Relaxed structures from a DFT study of these cases:
- bis(ethylcyclopentadienyl)ruthenium adsorbed on a full inhibitor layer of benzoic acid (bound by PhCOOH + OH* → C7H5O2* + H2O; 0.7 per nm²) on methylated amorphous SiO2 (a model of SiOCH), with 2.8 Si-CH3 and 1.4 OH per nm²
- the reaction O-H* + Ru(EtCp)2 → O-Ru(EtCp)* + EtCpH (Ru(EtCp)2 = bis(ethylcyclopentadienyl)ruthenium) at a full inhibitor layer of benzoic acid (bound by PhCOOH + OH* → C7H5O2* + H2O; 0.7 per nm²) on methylated amorphous SiO2 (a model of SiOCH), with 2.8 Si-CH3 and 1.4 OH per nm²
- the reaction [C7H5O2]* + Ru(EtCp)2 → EtCp* + [C7H5O2]Ru(EtCp) (Ru(EtCp)2 = bis(ethylcyclopentadienyl)ruthenium) at a full inhibitor layer of benzoic acid (bound by PhCOOH + OH* → C7H5O2* + H2O; 0.7 per nm²) on methylated amorphous SiO2 (a model of SiOCH), with 2.8 Si-CH3 and 1.4 OH per nm²

They can include metastable forms and reference structures, such as a clean host or a free molecule. Learned potentials proposed many of the starting structures, and made any amorphous part.

A slab (C25H42O57RuSi29), relaxed in r2SCAN+rVV10 with the first 34 atoms held:
154
Lattice="12.0481 0 0 -0.1842 12.0409 0 0 0 30" pbc="T T F"
H 6.495 8.504 6
H 1.397 2.37 6.221
H 5.891 4.253 6.189
H 11.44 11.547 6.236
O 0.269 11.591 6.618
O 0.771 2.226 6.933
O 8.161 3.645 7.092
H 10.633 4.226 7.212
Si 6.606 3.958 7.436
Si 6.571 8.685 7.449
Si 0.771 0.764 7.654
O 7.192 10.182 7.744
H 2.94 4.14 7.884
Si 9.444 3.98 8.027
O 5.941 2.668 8.148
O 7.549 7.546 8.092
O 5.076 8.57 8.086
O 2.237 0.405 8.21
O 6.488 5.182 8.481
O 9.145 0.083 8.704
O 11.695 0.874 8.784
O 9.067 5.368 8.81
O 3.884 10.753 8.875
O 9.703 2.679 8.951
Si 7.654 6.183 8.968
Si 7.948 10.878 9.001
Si 3.326 0.06 9.346
Si 10.2 1.178 9.301
Si 4.285 9.267 9.312
O 8.806 9.659 9.647
O 2.968 8.441 9.835
O 6.863 11.426 10.101
O 5.329 9.28 10.562
O 2.308 11.819 10.685
Si 3.015 4.297 9.33
O 3.011 5.893 9.464
O 4.476 1.163 9.659
Si 5.365 2.514 9.668
O 4.384 3.745 9.99
O 1.801 3.599 10.15
O 7.309 6.454 10.519
Si 2.851 7.022 10.577
O 6.536 2.624 10.809
O 10.329 1.094 10.904
Si 9.194 9.48 11.217
O 1.412 6.788 11.293
O 10.661 10.038 11.504
O 11.733 3.27 11.552
O 4.141 7.026 11.575
Si 1.308 3.312 11.669
O 9.022 7.963 11.716
Si 7.089 11.468 11.715
Si 10.471 2.343 11.92
O 9.04 3.159 11.871
Si 4.977 8.392 11.917
Si 7.58 2.408 12.033
Si 7.683 7.081 11.953
Si 2.002 0.289 12.136
O 7.946 0.845 12.055
O 8.16 10.342 12.102
O 1.969 1.924 12.209
O 0.311 11.818 12.297
O 6.416 7.952 12.515
O 1.708 4.569 12.644
O 5.861 11.289 12.75
Si 1.173 6.113 12.756
Si 11.443 10.608 12.796
O 4.003 9.227 12.891
O 8.02 5.957 13.038
O 2.763 11.593 13.218
O 0.26 9.343 13.295
O 10.753 1.824 13.416
O 11.716 6.103 13.369
O 7.069 2.746 13.537
H 9.222 3.88 13.725
O 1.942 7.17 13.739
Si 3.354 10.277 13.95
O 10.428 11.246 13.922
Si 1.137 8.473 14.345
Si 5.95 11.253 14.415
Si 10.293 0.703 14.476
O 9.179 4.255 14.615
Si 8.521 5.754 14.577
H 7.027 9.111 14.678
O 8.754 0.983 14.826
H 8.257 10.364 14.782
Si 7.367 1.861 14.91
Si 11.324 6.454 14.949
O 2.261 9.499 14.871
O 6.21 0.73 14.955
O 9.734 6.78 14.969
O 4.516 10.727 14.953
O 1.09 0.687 15.098
C 7.237 10.112 15.061
H 6.23 5.515 15.44
O 0.079 7.831 15.39
C 7.133 6.049 15.738
H 6.904 7.116 15.737
H 11.412 4.153 15.81
O 11.07 0.994 15.911
C 0.372 1.073 15.994
H 0.899 5.005 16.065
C 11.858 5.108 16.085
H 4.704 7.999 16.249
H 7.16 10.082 16.152
H 2.863 1.768 16.507
C 7.253 2.772 16.498
H 6.361 3.398 16.538
H 8.128 3.384 16.699
H 7.378 5.772 16.764
H 2.164 7.374 16.904
H 2.408 11.057 17.01
H 11.574 5.338 17.115
C 4.36 7.69 17.224
C 0.858 1.668 17.252
H 7.161 2.017 17.283
H 0.073 10.657 17.3
C 2.216 1.977 17.351
C 3.014 7.367 17.57
H 5.002 11.407 17.574
H 0.43 8.998 17.753
C 2.853 10.959 17.988
C -0.011 9.929 18.111
H 10.999 1.676 18.237
C 0.002 1.917 18.327
H 10.974 9.76 18.291
C 4.238 11.139 18.288
C 5.158 7.544 18.401
C 2.715 2.531 18.518
H 6.221 7.714 18.475
H 3.767 2.775 18.595
Ru 3.665 9.09 18.729
C 2.963 7.024 18.958
C 2.167 10.618 19.198
H 0.87 7.08 19.27
C 0.695 10.414 19.37
C 0.51 2.454 19.5
H 1.587 5.496 19.472
C 4.298 7.133 19.467
C 1.865 2.76 19.595
C 1.741 6.562 19.686
C 4.421 10.902 19.684
H 0.247 11.363 19.695
H 0.531 9.704 20.187
C 3.146 10.58 20.242
H 5.354 10.958 20.223
H 11.9 2.636 20.341
H 2.258 3.18 20.513
H 4.607 6.938 20.483
C 1.797 6.774 21.193
H 2.945 10.36 21.28
H 1.974 7.826 21.427
H 2.603 6.194 21.646
H 0.862 6.467 21.665

A slab (C25H42O57RuSi29), relaxed in r2SCAN+rVV10 with the first 34 atoms held:
154
Lattice="12.0481 0 0 -0.1842 12.0409 0 0 0 30" pbc="T T F"
H 6.495 8.504 6
H 1.397 2.37 6.221
H 5.891 4.253 6.189
H 11.44 11.547 6.236
O 0.269 11.591 6.618
O 0.771 2.226 6.933
O 8.161 3.645 7.092
H 10.633 4.226 7.212
Si 6.606 3.958 7.436
Si 6.571 8.685 7.449
Si 0.771 0.764 7.654
O 7.192 10.182 7.744
H 2.94 4.14 7.884
Si 9.444 3.98 8.027
O 5.941 2.668 8.148
O 7.549 7.546 8.092
O 5.076 8.57 8.086
O 2.237 0.405 8.21
O 6.488 5.182 8.481
O 9.145 0.083 8.704
O 11.695 0.874 8.784
O 9.067 5.368 8.81
O 3.884 10.753 8.875
O 9.703 2.679 8.951
Si 7.654 6.183 8.968
Si 7.948 10.878 9.001
Si 3.326 0.06 9.346
Si 10.2 1.178 9.301
Si 4.285 9.267 9.312
O 8.806 9.659 9.647
O 2.968 8.441 9.835
O 6.863 11.426 10.101
O 5.329 9.28 10.562
O 2.308 11.819 10.685
Si 3.022 4.298 9.331
O 3.026 5.893 9.462
O 4.476 1.162 9.66
Si 5.37 2.512 9.67
O 4.39 3.744 9.992
O 1.81 3.599 10.154
O 7.297 6.461 10.512
Si 2.849 7.021 10.575
O 6.541 2.622 10.812
O 10.327 1.093 10.904
Si 9.193 9.478 11.217
O 1.402 6.772 11.271
O 11.737 3.267 11.547
O 10.664 10.026 11.504
O 4.129 7.034 11.585
Si 1.312 3.311 11.67
O 9.015 7.96 11.714
Si 7.087 11.469 11.718
Si 10.476 2.34 11.922
O 9.046 3.157 11.877
Si 7.671 7.085 11.947
Si 4.971 8.399 11.92
Si 7.584 2.409 12.037
Si 1.996 0.287 12.132
O 7.946 0.844 12.062
O 8.156 10.34 12.1
O 1.968 1.924 12.221
O 0.297 11.834 12.28
O 6.41 7.958 12.516
O 1.703 4.57 12.648
Si 1.16 6.113 12.742
Si 11.44 10.618 12.791
O 5.86 11.297 12.757
O 4.009 9.241 12.897
O 7.992 5.945 13.019
O 2.752 11.587 13.214
O 0.281 9.372 13.295
O 10.771 1.823 13.417
O 11.707 6.095 13.361
O 7.078 2.754 13.542
H 9.233 3.905 13.717
O 1.926 7.182 13.709
O 10.395 11.245 13.894
Si 3.35 10.282 13.959
Si 1.139 8.481 14.339
Si 5.947 11.265 14.423
Si 10.299 0.7 14.47
O 9.19 4.286 14.605
Si 8.505 5.774 14.557
H 6.996 9.113 14.719
H 8.243 10.353 14.746
O 8.771 1.005 14.84
Si 7.378 1.873 14.916
Si 11.288 6.478 14.925
O 9.704 6.832 14.91
O 2.284 9.473 14.887
O 6.222 0.742 14.962
O 4.504 10.755 14.964
C 7.231 10.121 15.066
O 1.019 0.153 15.151
H 4.06 6.15 15.357
O 0.067 7.839 15.369
H 6.284 5.385 15.493
H 11.433 4.16 15.732
C 7.128 6.032 15.732
H 6.777 7.065 15.682
H 2.804 4.047 15.758
O 11.115 0.967 15.893
C 0.398 0.746 16.004
C 11.735 5.138 16.107
H 2.564 6.495 16.175
H 7.19 10.119 16.158
H 0.76 5.129 16.303
C 3.535 6.012 16.311
C 7.294 2.777 16.511
H 6.388 3.376 16.597
C 3.343 4.527 16.577
H 2.923 0.489 16.701
H 8.158 3.413 16.679
H 4.3 4.011 16.677
H 7.423 5.846 16.766
H 3.833 8.873 16.858
H 11.23 5.305 17.063
C 1.006 1.288 17.234
H 7.261 2.013 17.292
C 2.368 1.053 17.441
C 4.278 6.746 17.383
H 2.785 4.361 17.501
C 4.342 8.171 17.501
H 0.103 10.224 17.491
H 0.374 7.804 17.802
H 1.812 9.876 17.772
H 11.265 2.197 17.993
C 0.27 2.019 18.167
C 0.821 9.861 18.229
C 5.114 6.197 18.409
C 2.984 1.54 18.582
H 5.288 5.146 18.587
C 5.208 8.498 18.588
H 4.04 1.358 18.743
C 0.451 8.454 18.677
H 5.459 9.493 18.921
H 11.5 8.472 19.132
H 0.824 10.565 19.064
H 1.135 5.654 19.202
C 5.688 7.276 19.151
C 0.895 2.508 19.306
Ru 3.52 7.337 19.349
C 2.249 2.267 19.514
C 1.399 7.829 19.649
C 1.599 6.42 19.806
H 0.327 3.076 20.033
H 6.367 7.185 19.984
H 2.734 2.65 20.404
C 2.189 8.479 20.651
H 2.26 9.545 20.803
C 2.496 6.203 20.897
H 2.833 5.247 21.266
C 2.861 7.48 21.421
H 3.525 7.658 22.253

A slab (C11H24O57Si29), relaxed in r2SCAN+rVV10 with the first 34 atoms held:
121
Lattice="12.0481 0 0 -0.1842 12.0409 0 0 0 27.5" pbc="T T F"
H 6.495 8.504 6
H 1.397 2.37 6.221
H 5.891 4.253 6.189
H 11.44 11.547 6.235
O 0.269 11.591 6.618
O 0.771 2.226 6.933
O 8.161 3.645 7.092
H 10.633 4.226 7.212
Si 6.606 3.958 7.436
Si 6.571 8.685 7.449
Si 0.771 0.764 7.654
O 7.192 10.182 7.743
H 2.94 4.14 7.884
Si 9.444 3.98 8.027
O 5.941 2.668 8.148
O 7.549 7.546 8.092
O 5.076 8.57 8.086
O 2.237 0.405 8.21
O 6.488 5.182 8.481
O 9.145 0.083 8.704
O 11.695 0.874 8.784
O 9.067 5.368 8.81
O 3.884 10.753 8.875
O 9.703 2.679 8.951
Si 7.654 6.183 8.968
Si 7.948 10.878 9
Si 3.326 0.06 9.347
Si 10.2 1.178 9.301
Si 4.285 9.267 9.312
O 8.806 9.659 9.647
O 2.968 8.441 9.835
O 6.863 11.426 10.101
O 5.329 9.28 10.562
O 2.308 11.819 10.685
Si 3.016 4.296 9.332
O 3.008 5.89 9.469
O 4.474 1.163 9.659
Si 5.366 2.513 9.668
O 4.387 3.746 9.991
O 1.808 3.589 10.154
O 7.305 6.455 10.517
Si 2.847 7.023 10.579
O 6.539 2.621 10.806
O 10.322 1.091 10.904
Si 9.197 9.479 11.216
O 1.405 6.79 11.288
O 11.73 3.264 11.543
O 10.668 10.024 11.506
O 4.135 7.031 11.58
Si 1.305 3.308 11.671
O 9.018 7.962 11.715
Si 7.087 11.467 11.715
Si 10.469 2.34 11.92
O 9.039 3.157 11.875
Si 7.676 7.085 11.95
Si 4.972 8.397 11.919
Si 7.578 2.409 12.033
Si 1.997 0.283 12.135
O 7.94 0.844 12.067
O 8.159 10.341 12.098
O 1.96 1.92 12.224
O 0.301 11.824 12.292
O 6.412 7.955 12.515
O 1.688 4.571 12.645
O 5.856 11.287 12.745
Si 1.155 6.118 12.751
Si 11.436 10.612 12.802
O 4.002 9.235 12.893
O 8.009 5.957 13.034
O 2.756 11.585 13.217
O 0.263 9.361 13.318
O 10.758 1.825 13.416
O 11.694 6.115 13.356
O 7.062 2.759 13.533
H 9.209 3.887 13.743
O 1.922 7.167 13.74
O 10.375 11.25 13.886
Si 3.348 10.272 13.961
Si 1.134 8.474 14.361
Si 5.944 11.259 14.41
Si 10.281 0.702 14.468
O 9.15 4.265 14.631
Si 8.5 5.767 14.576
H 7.029 9.125 14.694
H 8.256 10.382 14.72
O 6.209 0.739 14.943
O 8.758 1.024 14.851
Si 7.355 1.879 14.909
Si 11.305 6.467 14.938
O 2.281 9.472 14.889
O 9.713 6.792 14.965
C 7.249 10.135 15.046
O 4.512 10.737 14.959
O 0.996 0.1 15.156
H 6.223 5.473 15.43
O 0.064 7.834 15.395
C 7.096 6.058 15.724
H 6.819 7.113 15.689
H 11.402 4.149 15.752
O 11.107 0.967 15.883
C 0.392 0.751 15.978
H 0.874 5.014 16.053
C 11.832 5.103 16.056
H 7.218 10.132 16.138
H 2.966 0.702 16.533
C 7.207 2.785 16.497
H 6.282 3.361 16.541
H 8.048 3.442 16.697
H 7.348 5.817 16.757
C 1.03 1.391 17.144
H 11.526 5.308 17.084
C 2.416 1.272 17.272
H 7.16 2.026 17.282
H 11.275 2.214 17.963
C 0.298 2.124 18.079
C 3.063 1.886 18.331
H 4.139 1.798 18.429
C 0.953 2.732 19.14
C 2.333 2.617 19.264
H 0.388 3.302 19.867
H 2.842 3.098 20.091

A slab (C11H24O57Si29), relaxed in r2SCAN+rVV10 with the first 34 atoms held:
121
Lattice="12.0481 0 0 -0.1842 12.0409 0 0 0 27.5" pbc="T T F"
H 6.495 8.504 6
H 1.397 2.37 6.221
H 5.891 4.253 6.189
H 11.44 11.547 6.235
O 0.269 11.591 6.618
O 0.771 2.226 6.933
O 8.161 3.645 7.092
H 10.633 4.226 7.212
Si 6.606 3.958 7.436
Si 6.571 8.685 7.449
Si 0.771 0.764 7.654
O 7.192 10.182 7.743
H 2.94 4.14 7.884
Si 9.444 3.98 8.027
O 5.941 2.668 8.148
O 7.549 7.546 8.092
O 5.076 8.57 8.086
O 2.237 0.405 8.21
O 6.488 5.182 8.481
O 9.145 0.083 8.704
O 11.695 0.874 8.784
O 9.067 5.368 8.81
O 3.884 10.753 8.875
O 9.703 2.679 8.951
Si 7.654 6.183 8.968
Si 7.948 10.878 9
Si 3.326 0.06 9.347
Si 10.2 1.178 9.301
Si 4.285 9.267 9.312
O 8.806 9.659 9.647
O 2.968 8.441 9.835
O 6.863 11.426 10.101
O 5.329 9.28 10.562
O 2.308 11.819 10.685
Si 3.029 4.287 9.322
O 3.049 5.883 9.451
O 4.472 1.16 9.66
Si 5.366 2.509 9.661
O 4.391 3.741 9.994
O 1.819 3.554 10.117
O 7.32 6.371 10.548
Si 2.865 7.015 10.555
O 6.543 2.621 10.775
O 10.358 1.104 10.903
O 1.401 6.76 11.213
Si 9.195 9.471 11.203
O 11.76 3.283 11.541
O 10.682 9.977 11.509
Si 1.33 3.29 11.64
O 4.126 7.041 11.585
O 9.013 7.94 11.621
O 9.055 3.207 11.702
Si 7.106 11.495 11.729
Si 10.459 2.397 11.884
Si 4.984 8.397 11.926
O 7.957 0.882 12.046
Si 7.627 2.463 11.965
Si 7.698 7.053 11.96
Si 1.972 0.26 12.128
O 8.173 10.35 12.091
O 1.95 1.895 12.219
O 0.282 11.798 12.338
O 6.427 7.941 12.494
O 1.791 4.553 12.58
Si 1.197 6.077 12.67
Si 11.385 10.597 12.82
O 5.916 11.321 12.819
O 4.04 9.25 12.921
O 8.123 6.089 13.187
O 11.747 5.98 13.286
O 2.666 11.546 13.25
O 10.674 1.901 13.4
O 7.155 2.88 13.453
O 0.162 9.359 13.459
O 1.922 7.168 13.645
O 10.304 11.295 13.829
H 10.114 8.381 13.935
H 8.498 9.056 14.04
Si 3.32 10.249 13.981
Si 10.218 0.746 14.424
Si 1.095 8.389 14.376
C 9.2 8.39 14.526
Si 5.872 11.431 14.485
Si 8.64 6.649 14.646
O 8.701 1.069 14.84
Si 7.349 2.015 14.838
O 6.109 0.964 14.892
Si 11.55 6.066 14.933
O 2.255 9.403 14.889
O 4.432 10.851 14.96
O 9.965 5.853 15.2
H 8.11 10.663 15.343
O 0.091 7.568 15.373
H 6.859 9.399 15.403
H 0.069 3.76 15.483
H 9.453 8.801 15.505
C 7.057 10.467 15.496
H 1.498 4.8 15.624
O 11.265 0.936 15.687
O 7.393 6.37 15.658
H 1.523 1.565 15.827
C 0.424 4.741 15.81
C 7.372 3.127 16.289
H 6.503 3.785 16.293
H 8.263 3.757 16.271
H 6.816 10.752 16.526
C 1.811 0.836 16.573
H 3.867 1.44 16.614
H 7.558 6.492 16.594
C 11.335 11.972 16.568
H 0.267 4.813 16.888
O 10.494 11.154 16.859
C 3.12 0.771 17.023
C 0.674 11.984 17.071
H 7.382 2.54 17.21
C 1.041 11.032 18.024
C 3.296 11.863 17.973
H 4.324 11.806 18.313
H 0.29 10.341 18.385
C 2.349 10.976 18.474
H 2.637 10.235 19.21

A slab (C25H42O57RuSi29), relaxed in r2SCAN+rVV10 with the first 34 atoms held:
154
Lattice="12.0481 0 0 -0.1842 12.0409 0 0 0 30" pbc="T T F"
H 6.495 8.504 6
H 1.397 2.37 6.221
H 5.891 4.253 6.189
H 11.44 11.547 6.235
O 0.269 11.591 6.618
O 0.771 2.226 6.933
O 8.161 3.645 7.092
H 10.633 4.226 7.212
Si 6.606 3.958 7.436
Si 6.571 8.685 7.449
Si 0.771 0.764 7.654
O 7.192 10.182 7.744
H 2.94 4.14 7.884
Si 9.444 3.98 8.027
O 5.941 2.668 8.148
O 7.549 7.546 8.092
O 5.076 8.57 8.086
O 2.237 0.405 8.21
O 6.488 5.182 8.481
O 9.145 0.083 8.704
O 11.695 0.874 8.784
O 9.067 5.368 8.81
O 3.884 10.753 8.875
O 9.703 2.679 8.951
Si 7.654 6.183 8.968
Si 7.948 10.878 9.001
Si 3.326 0.06 9.346
Si 10.2 1.178 9.301
Si 4.285 9.267 9.312
O 8.806 9.659 9.647
O 2.968 8.441 9.835
O 6.863 11.426 10.101
O 5.329 9.28 10.562
O 2.308 11.819 10.685
Si 3.033 4.282 9.321
O 3.063 5.88 9.436
O 4.476 1.158 9.659
Si 5.367 2.507 9.659
O 4.391 3.736 9.999
O 1.82 3.552 10.115
Si 2.87 7.009 10.541
O 7.324 6.359 10.555
O 6.554 2.621 10.763
O 10.352 1.102 10.904
O 1.405 6.751 11.189
Si 9.172 9.46 11.213
O 11.763 3.278 11.545
O 10.645 9.984 11.543
Si 1.334 3.283 11.639
O 4.127 7.032 11.578
O 8.996 7.927 11.624
O 9.061 3.194 11.731
Si 7.091 11.49 11.726
Si 10.469 2.386 11.893
Si 4.983 8.388 11.916
Si 7.625 2.458 11.962
Si 7.698 7.021 11.989
Si 1.957 0.251 12.125
O 7.944 0.875 12.051
O 8.137 10.334 12.099
O 1.945 1.887 12.221
O 0.267 11.782 12.299
O 6.417 7.927 12.499
O 1.798 4.55 12.573
Si 1.199 6.073 12.645
Si 11.383 10.597 12.841
O 5.879 11.328 12.799
O 4.046 9.235 12.925
O 11.741 5.991 13.231
O 8.085 6.073 13.232
O 2.683 11.525 13.21
O 10.707 1.878 13.408
O 7.123 2.88 13.441
O 0.161 9.344 13.442
O 1.923 7.159 13.628
H 10.042 8.245 13.832
O 10.311 11.288 13.878
Si 3.3 10.238 13.966
H 8.476 8.99 14.059
Si 10.204 0.744 14.431
Si 1.085 8.374 14.356
C 9.193 8.315 14.512
Si 5.836 11.438 14.457
H 5.442 7.886 14.72
O 8.672 1.05 14.798
Si 7.325 2.005 14.814
H 5.04 5.236 14.848
Si 8.574 6.584 14.759
O 6.074 0.964 14.874
Si 11.537 6.05 14.878
O 2.246 9.386 14.879
O 4.407 10.846 14.963
O 0.912 0.074 15.203
O 9.98 5.79 15.165
H 8.102 10.653 15.17
H 0.159 3.756 15.337
O 0.079 7.551 15.348
H 9.563 8.761 15.435
H 6.855 9.428 15.445
C 7.065 10.498 15.442
H 1.547 4.841 15.516
C 4.896 7.382 15.498
C 4.687 5.957 15.57
C 0.477 4.734 15.706
O 11.022 1 15.864
O 7.529 6.275 15.885
C 0.299 0.765 15.983
H 8.177 3.797 16.245
C 7.369 3.066 16.292
H 2.887 0.897 16.443
H 6.448 3.639 16.41
H 6.926 10.856 16.467
C 4.339 7.97 16.649
H 0.322 4.747 16.788
C 3.998 5.682 16.774
H 4.334 9.026 16.877
C 0.933 1.445 17.135
H 3.681 4.71 17.125
H 8.435 8.839 17.064
C 2.329 1.426 17.207
H 7.508 2.436 17.174
Ru 5.954 6.567 17.241
C 3.789 6.926 17.466
H 8.905 5.91 17.647
H 1.043 6.988 17.776
H 1.658 8.628 17.9
H 11.159 2.149 18.019
C 0.19 2.127 18.098
C 2.974 2.092 18.237
H 10.452 7.937 18.177
C 8.437 8.744 18.151
H 4.057 2.088 18.286
C 1.6 7.669 18.419
H 10.377 9.686 18.351
C 7.7 7.5 18.52
H 7.897 9.615 18.535
C 8.339 6.126 18.554
C 9.887 8.753 18.633
H 7.073 4.221 18.659
C 7.084 5.3 18.672
C 2.997 7.122 18.719
C 0.841 2.781 19.135
C 2.231 2.768 19.202
H 2.914 6.167 19.245
C 6.468 7.449 19.187
C 6.078 6.073 19.307
H 1.034 7.814 19.342
H 9.014 6.019 19.421
H 3.522 7.811 19.388
H 5.898 8.306 19.519
H 9.952 8.647 19.718
H 5.193 5.707 19.807
H 0.266 3.308 19.886
H 2.737 3.284 20.01

A slab (C18H32O57RuSi29), relaxed in r2SCAN+rVV10 with the first 34 atoms held:
137
Lattice="12.0481 0 0 -0.1842 12.0409 0 0 0 30" pbc="T T F"
H 6.495 8.504 6
H 1.397 2.37 6.221
H 5.891 4.253 6.189
H 11.44 11.547 6.235
O 0.269 11.591 6.618
O 0.771 2.226 6.933
O 8.161 3.645 7.092
H 10.633 4.226 7.212
Si 6.606 3.958 7.436
Si 6.571 8.685 7.449
Si 0.771 0.764 7.654
O 7.192 10.182 7.744
H 2.94 4.14 7.884
Si 9.444 3.98 8.027
O 5.941 2.668 8.148
O 7.549 7.546 8.092
O 5.076 8.57 8.086
O 2.237 0.405 8.21
O 6.488 5.182 8.481
O 9.145 0.083 8.704
O 11.695 0.874 8.784
O 9.067 5.368 8.81
O 3.884 10.753 8.875
O 9.703 2.679 8.951
Si 7.654 6.183 8.968
Si 7.948 10.878 9.001
Si 3.326 0.06 9.346
Si 10.2 1.178 9.301
Si 4.285 9.267 9.312
O 8.806 9.659 9.647
O 2.968 8.441 9.835
O 6.863 11.426 10.101
O 5.329 9.28 10.562
O 2.308 11.819 10.685
Si 3.036 4.28 9.319
O 3.076 5.877 9.435
O 4.477 1.158 9.661
Si 5.37 2.506 9.662
O 4.395 3.737 10.004
O 1.827 3.54 10.107
O 7.317 6.381 10.538
Si 2.865 7.007 10.535
O 6.545 2.628 10.783
O 10.345 1.095 10.904
O 1.388 6.74 11.152
Si 9.171 9.471 11.218
O 11.765 3.261 11.527
O 10.64 10.004 11.545
Si 1.335 3.274 11.63
O 4.118 7.038 11.578
O 9.009 7.941 11.648
O 9.064 3.197 11.715
Si 7.083 11.495 11.732
Si 10.467 2.383 11.886
Si 4.994 8.384 11.922
Si 7.633 2.463 11.968
Si 7.71 7.024 11.966
Si 1.953 0.245 12.126
O 7.941 0.88 12.056
O 8.125 10.333 12.103
O 1.955 1.884 12.223
O 0.258 11.793 12.299
O 1.781 4.555 12.549
O 6.423 7.901 12.498
Si 1.166 6.073 12.612
O 5.878 11.348 12.817
Si 11.366 10.618 12.85
H 4.853 4.848 12.965
O 4.082 9.219 12.963
O 8.125 5.998 13.128
O 11.713 5.973 13.205
O 2.669 11.492 13.199
O 10.692 1.891 13.408
O 7.162 2.898 13.459
O 0.115 9.364 13.483
O 1.876 7.181 13.575
O 10.283 11.306 13.875
C 4.498 4.859 13.985
Si 3.3 10.225 13.979
H 9.922 8.336 14.164
H 8.247 8.849 14.158
Si 10.195 0.761 14.437
H 4.224 2.675 14.444
Si 1.056 8.371 14.354
H 4.438 7.053 14.505
Si 5.82 11.461 14.479
Si 8.532 6.431 14.687
C 8.965 8.224 14.676
O 8.665 1.07 14.814
Si 7.322 2.025 14.837
C 4.162 3.703 14.769
C 4.297 6.024 14.798
O 6.066 0.998 14.884
Si 11.52 6.017 14.856
O 2.248 9.352 14.876
O 4.382 10.881 14.972
O 9.963 5.734 15.127
O 0.889 0.067 15.179
H 8.071 10.635 15.191
O 0.061 7.517 15.333
H 0.025 3.717 15.391
H 1.488 4.707 15.418
H 6.773 9.479 15.535
C 7.035 10.536 15.49
Ru 5.765 4.822 15.634
C 0.431 4.689 15.683
O 7.416 5.919 15.688
H 9.094 8.602 15.691
O 11.017 1.007 15.865
C 0.278 0.705 16.006
C 3.772 4.145 16.061
C 3.867 5.582 16.101
C 7.447 3.014 16.391
H 8.231 3.772 16.378
H 6.929 10.942 16.501
H 2.754 0.273 16.79
H 6.478 3.429 16.798
H 0.356 4.772 16.77
H 3.487 3.507 16.884
H 2.447 6.749 17.126
H 4.068 7.409 17.144
C 0.891 1.23 17.244
H 7.692 2.286 17.173
C 3.505 6.476 17.239
C 2.226 0.903 17.496
H 11.21 2.312 17.911
C 0.191 2.052 18.127
C 2.851 1.392 18.632
C 3.727 5.854 18.612
H 4.77 5.552 18.733
H 3.886 1.139 18.829
H 3.102 4.97 18.751
C 0.824 2.543 19.259
H 3.483 6.564 19.403
C 2.152 2.212 19.513
H 0.285 3.187 19.944
H 2.644 2.598 20.398

A slab (C11H28O55Si29), relaxed in r2SCAN+rVV10 with the first 34 atoms held:
123
Lattice="12.0481 0 0 -0.1842 12.0409 0 0 0 30" pbc="T T F"
H 6.495 8.504 6
H 1.397 2.37 6.221
H 5.891 4.253 6.189
H 11.44 11.547 6.235
O 0.269 11.591 6.618
O 0.771 2.226 6.933
O 8.161 3.645 7.092
H 10.633 4.226 7.212
Si 6.606 3.958 7.436
Si 6.571 8.685 7.449
Si 0.771 0.764 7.654
O 7.192 10.182 7.744
H 2.94 4.14 7.884
Si 9.444 3.98 8.027
O 5.941 2.668 8.148
O 7.549 7.546 8.092
O 5.076 8.57 8.086
O 2.237 0.405 8.21
O 6.488 5.182 8.481
O 9.145 0.083 8.704
O 11.695 0.874 8.784
O 9.067 5.368 8.81
O 3.884 10.753 8.875
O 9.703 2.679 8.951
Si 7.654 6.183 8.968
Si 7.948 10.878 9.001
Si 3.326 0.06 9.346
Si 10.2 1.178 9.301
Si 4.285 9.267 9.312
O 8.806 9.659 9.647
O 2.968 8.441 9.835
O 6.863 11.426 10.101
O 5.329 9.28 10.562
O 2.308 11.819 10.685
Si 3.009 4.3 9.332
O 3.012 5.895 9.466
O 4.476 1.162 9.665
Si 5.367 2.516 9.668
O 4.374 3.74 9.992
O 1.789 3.616 10.16
O 7.306 6.473 10.513
Si 2.853 7.023 10.581
O 6.55 2.647 10.791
O 10.327 1.086 10.911
Si 9.207 9.487 11.211
O 1.415 6.792 11.297
O 10.686 10.042 11.457
O 11.738 3.23 11.591
O 4.144 7.028 11.578
Si 1.308 3.319 11.681
O 9.024 7.974 11.723
Si 7.091 11.466 11.714
O 9.057 3.137 11.914
Si 7.678 7.097 11.949
Si 4.973 8.398 11.916
O 7.917 0.853 12.049
Si 10.478 2.301 11.975
Si 7.576 2.419 12.03
Si 2.019 0.3 12.129
O 8.185 10.36 12.097
O 2.004 1.936 12.209
O 0.321 11.86 12.334
O 6.415 7.973 12.518
O 1.683 4.58 12.661
O 5.864 11.255 12.743
Si 1.152 6.128 12.76
Si 11.44 10.621 12.761
O 3.975 9.234 12.869
O 7.993 5.957 13.022
O 0.3 9.375 13.243
O 2.761 11.611 13.238
O 11.685 6.147 13.346
O 10.775 1.79 13.478
O 7.028 2.774 13.515
H 9.214 3.898 13.749
O 1.919 7.177 13.756
Si 3.356 10.274 13.949
O 10.402 11.23 13.865
Si 1.125 8.499 14.331
Si 5.951 11.255 14.409
Si 10.27 0.663 14.544
H 1.245 1.384 14.536
O 9.147 4.284 14.633
Si 8.482 5.777 14.568
H 8.265 10.374 14.698
O 8.7 0.993 14.759
H 7.026 9.133 14.773
O 6.162 0.746 14.909
Si 7.323 1.876 14.88
Si 11.274 6.524 14.919
O 9.68 6.831 14.932
O 2.253 9.515 14.877
O 4.526 10.701 14.951
C 7.267 10.156 15.067
H 3.583 1.713 15.277
H 6.2 5.494 15.407
O 0.018 7.911 15.351
H 1.758 0.081 15.579
C 1.519 1.152 15.571
C 7.076 6.067 15.714
H 6.809 7.125 15.694
H 11.437 4.223 15.769
C 2.756 1.954 15.945
H 2.561 3.027 15.875
H 0.86 5.155 16.087
C 11.816 5.199 16.064
C 11.085 0.634 16.239
H 7.267 10.206 16.159
C 0.328 1.381 16.429
H 11.079 11.597 16.384
C 7.18 2.788 16.464
H 6.295 3.426 16.463
H 8.057 3.384 16.696
H 7.322 5.807 16.744
H 3.073 1.732 16.966
H 11.476 5.4 17.082
C 10.213 1.157 17.337
H 7.042 2.045 17.252
H 9.203 0.819 17.515
C 0.184 2.218 17.482
H 0.943 2.889 17.858
C 10.897 2.086 18.035
H 10.525 2.639 18.887
